Relaxed surfaces of BiNb3O16K12 (R3m)

Miller indices refer to the conventional cell with roughly a = 14.4 Å, c = 8.9 Å. A slab's termination, or an adsorbate's site, needn't be the most stable one. Unless it was free, the lattice is the bulk crystal's, which may come from another functional.

A (02-21) slab (3 Bi, 36 K, 9 Nb and 48 O atoms), relaxed in r2SCAN with the first 32 atoms held:
96
Lattice="10.2069 0 0 -0.1024 10.2064 0 0 0 28.9323" pbc="T T F"
O 9.214 0.983 12.939
O 0.86 9.254 12.883
O 3.13 1.14 13.075
O 1.139 3.099 13.098
O 8.996 7.065 13.075
O 7.017 9.036 13.098
Nb 1.264 1.228 13.203
Nb 8.889 8.931 13.203
K 6.415 1.311 13.295
K 3.754 3.735 13.251
K 8.858 3.778 13.295
K 1.276 6.382 13.267
K 6.407 6.415 13.251
K 3.736 8.866 13.267
O 3.885 6.259 13.729
O 6.243 3.925 13.932
O 1.155 1.12 15.07
O 8.996 9.04 15.07
K 3.782 1.187 15.696
K 1.312 3.711 15.718
K 8.955 6.412 15.696
K 6.407 8.858 15.718
K 8.886 1.308 15.818
Nb 6.367 3.802 15.802
Bi 3.851 6.292 15.815
K 1.276 8.841 15.751
O 6.259 1.934 15.891
O 8.233 3.928 15.891
O 1.766 6.238 15.869
O 3.885 8.378 15.869
O 4.11 4.063 16.049
O 6.082 6.056 16.049
K 6.424 1.467 8.016
K 8.702 3.768 8.016
K 1.378 1.464 8.077
O 3.999 2.147 8.097
O 2.026 4.109 8.1
O 7.998 6.186 8.097
K 1.319 6.505 8.063
O 6.016 8.139 8.1
K 3.613 8.822 8.063
K 8.654 8.813 8.077
O 5.903 4.261 8.171
O 4.089 6.056 8.239
Nb 3.861 3.981 8.515
Nb 6.163 6.306 8.515
O 9.01 1.185 8.625
O 1.023 9.092 8.798
O 3.821 3.915 10.369
O 6.228 6.346 10.369
K 3.914 1.282 10.611
K 1.222 3.831 10.634
K 8.862 6.28 10.611
K 6.286 8.946 10.634
O 6.871 1.209 10.746
Bi 8.958 1.236 10.684
O 8.964 3.324 10.746
Nb 1.151 8.965 10.652
O 1.063 7.093 10.756
O 3.022 9.073 10.756
K 6.4 3.769 10.884
K 3.645 6.496 10.915
O 0.98 1 10.963
O 9.114 9.217 10.963
O 6.064 4.101 18.025
K 1.422 1.295 18.063
O 4.114 6.032 18.072
K 8.824 8.772 18.063
O 3.994 1.912 18.237
O 8.232 6.193 18.237
K 6.432 1.198 18.328
Nb 3.899 3.786 18.342
K 8.971 3.763 18.328
O 2.017 3.867 18.254
K 1.244 6.281 18.339
Nb 6.357 6.27 18.342
O 6.258 8.15 18.254
K 3.836 8.9 18.339
O 9.052 1.144 18.553
O 1.205 8.912 18.67
O 4.004 3.908 20.208
O 6.236 6.163 20.208
Nb 1.171 8.946 20.507
Bi 9.089 1.107 20.59
O 1.018 0.845 20.839
K 3.676 6.466 20.827
O 9.269 9.18 20.839
K 3.921 1.311 20.911
K 1.467 3.615 20.933
K 6.523 3.647 20.904
K 8.833 6.273 20.911
O 1.011 7.128 20.915
K 6.504 8.703 20.933
O 2.987 9.124 20.915
O 7.062 0.997 20.952
O 9.178 3.135 20.952

A (11-20) slab (2 Bi, 24 K, 6 Nb and 32 O atoms), relaxed in r2SCAN:
64
Lattice="8.8098 0 0 3.0157 8.403 0 0 0 30.0939" pbc="T T F"
K 5.068 2.304 7.91
K 7.946 4.277 7.956
O 4.058 4.381 8.534
O 6.37 5.966 8.515
Nb 5.074 5.394 9.69
K 8.3 0.83 9.763
K 2.242 3.318 9.839
K 7.964 7.37 9.817
O 4.039 1.44 9.942
O 4.028 6.899 9.898
O 6.576 3.245 10.009
O 8.978 4.967 10.061
K 2.323 0.075 11.417
O 6.486 0.45 11.43
Bi 5.269 2.168 11.435
K 10.896 6.273 11.426
O 9.072 2.542 11.467
O 4.239 4.221 11.467
Nb 8.078 4.151 11.484
O 6.461 5.726 11.47
O 6.535 3.341 12.84
O 4.053 1.373 12.935
O 9.052 4.96 12.864
O 4.123 6.803 13.057
K 2.223 3.181 13.205
Nb 5.202 5.285 13.181
K 8.176 7.385 13.218
K 8.116 1.04 13.377
O 4.141 4.354 14.435
O 6.424 5.954 14.444
K 2.385 6.312 15.032
K 5.255 8.332 14.959
K 5.282 2.11 15.062
K 8.152 4.13 15.135
O 9.321 1.753 15.649
O 7.039 0.153 15.659
K 5.219 5.241 16.717
Nb 8.099 1.084 16.913
K 2.264 3.183 16.876
K 8.135 7.383 16.889
O 7.02 2.602 17.037
O 3.14 0.759 17.23
O 9.966 5.575 17.158
O 3.638 7.542 17.254
O 7.136 0.02 18.627
O 0.549 1.525 18.624
O 6.175 6.743 18.627
Nb 5.181 8.352 18.61
K 4.983 2.072 18.668
K 8.235 4.276 18.677
O 3.589 4.651 18.664
Bi 2.372 6.37 18.659
O 3.065 0.765 20.032
O 3.678 7.447 20.085
O 6.925 2.697 20.196
O 9.952 5.642 20.152
K 2.051 3.168 20.277
K 5.403 5.031 20.331
K 8.155 7.519 20.255
Nb 7.971 1.192 20.403
O 6.955 0.179 21.56
O 9.267 1.765 21.579
K 2.033 0.076 22.137
K 10.981 6.505 22.184

A (13-41) slab (4 Bi, 48 K, 12 Nb and 64 O atoms), relaxed in r2SCAN with the first 64 atoms held:
128
Lattice="10.2069 0 0 4.8986 16.1858 0 0 0 30.3456" pbc="T T F"
O 6.259 0.589 12.091
O 9.111 10.304 12.207
O 13.234 10.41 12.386
K 1.312 2.33 12.487
Nb 11.368 10.453 12.535
Nb 6.367 2.39 12.595
K 6.313 10.503 12.648
O 8.233 2.482 12.72
O 4.11 2.561 12.912
O 11.244 12.261 13.025
K 8.955 4.901 13.318
O 1.766 4.681 13.427
Bi 3.851 4.749 13.393
K 8.755 12.844 13.426
K 13.859 12.817 13.371
O 6.082 4.451 13.54
O 8.996 7.592 13.551
O 3.885 6.712 14.101
K 6.407 7.215 14.109
K 11.483 7.189 14.136
O 6.14 12.782 14.077
K 11.381 15.324 14.22
K 6.305 15.36 14.216
O 11.26 9.762 14.272
O 8.894 16.033 14.254
O 13.989 15.061 14.62
O 6.066 1.985 14.761
O 2.016 1.71 14.897
K 3.68 9.628 14.888
K 8.942 1.496 15.003
Nb 3.888 1.577 14.963
K 8.783 9.704 15.042
O 6.156 10.275 15.309
O 4.11 3.804 15.425
O 8.233 3.91 15.604
K 11.416 12.016 15.704
Nb 6.367 3.953 15.753
Nb 6.265 12.076 15.813
K 1.312 4.003 15.866
O 8.131 12.168 15.938
O 4.008 12.246 16.13
O 6.243 5.761 16.243
K 8.853 14.587 16.535
K 3.754 6.345 16.644
K 8.858 6.317 16.589
O 11.871 14.367 16.644
Bi 13.956 14.435 16.611
O 3.995 1.092 16.769
O 5.98 14.137 16.758
O 9.091 0.212 17.319
K 1.406 0.715 17.327
O 11.346 6.282 17.295
K 6.482 0.689 17.353
K 6.38 8.824 17.438
K 11.511 8.86 17.433
O 6.259 3.262 17.49
O 3.893 9.533 17.472
O 8.988 8.562 17.838
O 5.963 11.67 17.979
K 8.886 3.128 18.106
O 12.121 11.396 18.115
K 8.839 11.182 18.221
Nb 3.786 11.263 18.181
K 3.782 3.204 18.26
K 11.542 12.408 7.653
K 6.401 12.137 7.778
O 3.949 12.91 7.99
O 9.053 11.965 8.224
K 8.521 14.58 8.33
O 12.18 14.786 8.564
O 5.808 14.938 8.696
Nb 14.008 14.519 8.946
O 2.974 0.635 9.213
K 6.562 0.875 9.333
O 9.295 0.417 9.358
Nb 1.145 0.591 9.667
O 1.002 2.468 9.879
K 3.552 11.252 9.984
K 3.688 3.064 10.082
K 8.802 3.12 10.076
O 6.93 11.268 10.217
Bi 8.957 11.555 10.224
O 11.028 11.221 10.41
O 13.94 13.852 10.679
K 11.533 5.627 10.799
O 6.239 3.093 10.865
K 6.452 5.755 10.893
O 8.849 13.486 10.907
O 9.118 6.388 10.985
K 11.357 13.885 11.006
K 6.263 13.605 11.192
O 1.22 0.019 11.428
O 3.89 5.357 11.417
O 7.13 8.261 11.607
K 3.613 7.942 11.676
O 11.003 8.522 11.677
K 8.743 16.093 11.652
Nb 8.988 8.069 11.806
K 13.763 16.159 12.034
O 11.262 3.819 18.7
O 14.243 13.473 18.655
K 11.028 13.504 18.78
O 8.117 13.59 18.853
Nb 11.399 5.664 18.998
Nb 6.242 13.604 19.012
K 6.463 5.366 19.133
O 3.035 5.739 19.332
O 9.266 5.801 19.344
O 6.115 15.404 19.545
K 8.625 16.093 19.683
Bi 8.986 7.918 19.756
O 6.935 7.734 19.946
K 13.785 15.958 19.904
O 11.12 7.585 19.959
K 3.78 8.08 19.978
O 3.906 10.766 19.986
O 11.126 15.744 20.064
O 9.039 9.792 20.63
K 6.362 10.257 20.643
K 11.557 10.417 20.696
O 6.158 12.904 20.754
O 11.167 13.049 21.326
K 13.834 12.926 21.449
K 8.676 12.422 21.491
Nb 11.039 14.876 21.712
K 6.658 15.13 22.17
O 9.262 15.129 22.294
O 12.615 15.279 22.549

A (12-32) slab (4 Bi, 48 K, 12 Nb and 64 O atoms), relaxed in r2SCAN with the first 63 atoms held:
128
Lattice="10.2069 0 0 -5.001 16.0896 0 0 0 30.4261" pbc="T T F"
O 0.86 3.745 12.155
O 7.017 3.883 12.428
K 3.852 11.957 12.487
K 3.736 3.991 12.642
Nb 8.889 3.95 12.561
Bi -1.252 12.034 12.638
O -3.337 12.068 12.706
O 0.979 12.184 12.935
O -1.211 5.76 13.031
K 1.276 6.347 13.43
K 6.407 6.321 13.404
Nb 1.264 14.4 13.416
K -3.792 14.513 13.365
O 3.13 14.251 13.46
O 1.053 1.086 13.571
O -0.993 14.073 13.567
O 3.885 6.317 13.907
O 6.156 0.053 14.093
K 3.68 0.823 14.144
K 8.783 0.67 14.222
O 8.996 3.254 14.296
K -1.349 8.807 14.282
K 3.754 8.862 14.254
O 1.139 9.514 14.311
O 6.243 8.466 14.84
O -0.993 11.571 14.831
O 3.13 11.379 14.911
K 1.276 3.226 15.006
K 6.407 3.222 14.969
Nb 1.264 11.255 15.004
K 6.415 11.147 15.064
O 3.885 3.629 15.265
O 0.962 13.424 15.392
K -1.252 5.547 15.724
O -3.087 13.563 15.665
Nb -1.215 13.63 15.798
Bi 3.851 5.624 15.875
O 1.766 5.658 15.943
K 3.838 13.67 15.879
O 6.082 5.774 16.172
O -1.108 15.439 16.268
K 1.312 8.103 16.602
K -3.697 16 16.641
O -1.973 7.841 16.697
Nb 6.367 7.99 16.653
K 1.379 16.027 16.667
O 4.11 7.663 16.804
O 1.155 10.765 16.808
O 3.987 15.996 17.144
O 6.259 9.733 17.33
K 3.782 10.503 17.381
K 3.754 2.397 17.519
K 8.858 2.452 17.491
O 6.243 3.104 17.548
K -1.321 10.35 17.459
O -1.108 12.934 17.533
O 1.139 2.056 18.077
O 8.233 4.969 18.148
O 4.11 5.161 18.068
Nb 6.367 4.845 18.241
K -3.697 12.901 18.206
K 1.379 12.906 18.243
K 1.312 4.737 18.301
K -1.602 5.801 7.688
K 3.522 5.45 7.911
O 5.973 6.246 8.013
K 1.427 7.993 8.289
O 0.863 5.394 8.385
O -2.277 8.151 8.543
O 4.09 8.261 8.741
Nb 6.107 7.872 8.947
O 2.059 10.199 9.205
O 5.906 9.96 9.305
K -1.571 10.465 9.283
Nb 3.883 10.153 9.677
O 4.025 12.023 9.886
K 6.579 4.648 10.024
K -3.776 12.739 10.036
K 1.372 12.653 10.09
Nb 0.956 5.095 10.217
O 2.785 4.666 10.268
O -0.986 4.661 10.469
O 6.208 7.233 10.689
O -1.198 12.727 10.696
O 1.071 6.842 10.846
K -1.429 15.361 10.903
K 3.72 15.356 10.89
K -1.415 7.391 11.014
O -4.08 16.041 10.956
K 3.672 6.975 11.196
O 3.812 9.603 11.449
O 1.139 14.881 11.616
O 2.938 1.735 11.685
K 1.203 9.548 11.686
K 6.415 1.437 11.776
Nb 1.055 1.615 11.838
O 9.175 1.933 11.758
K 6.381 9.58 11.989
O -1.263 10.042 12.036
O 6.04 6.996 18.671
O 4.037 13.319 18.658
K -0.957 7.113 18.858
O 2.003 7.131 18.942
Nb 3.891 7.167 19.057
K -1.168 15.064 19.149
Bi 3.968 15.342 19.057
O 1.919 15.366 19.322
O -4.099 15.499 19.411
O 4.004 8.966 19.579
K 1.501 9.682 19.692
Nb 1.175 1.509 19.803
K 6.501 9.513 19.924
O 3.016 1.239 20.033
O 9.258 1.193 20.018
K 6.453 1.663 20.021
O 6.228 4.32 20.043
O -1.034 9.444 20.07
K 3.752 3.784 20.644
O 1.053 3.178 20.675
K 8.799 3.962 20.757
O 3.968 6.451 20.8
O -1.058 6.525 21.439
K 1.466 6.02 21.513
K 6.468 6.426 21.501
Bi -0.966 8.508 21.864
K 3.577 8.705 22.176
O 0.987 8.703 22.335
O 7.409 8.845 22.569
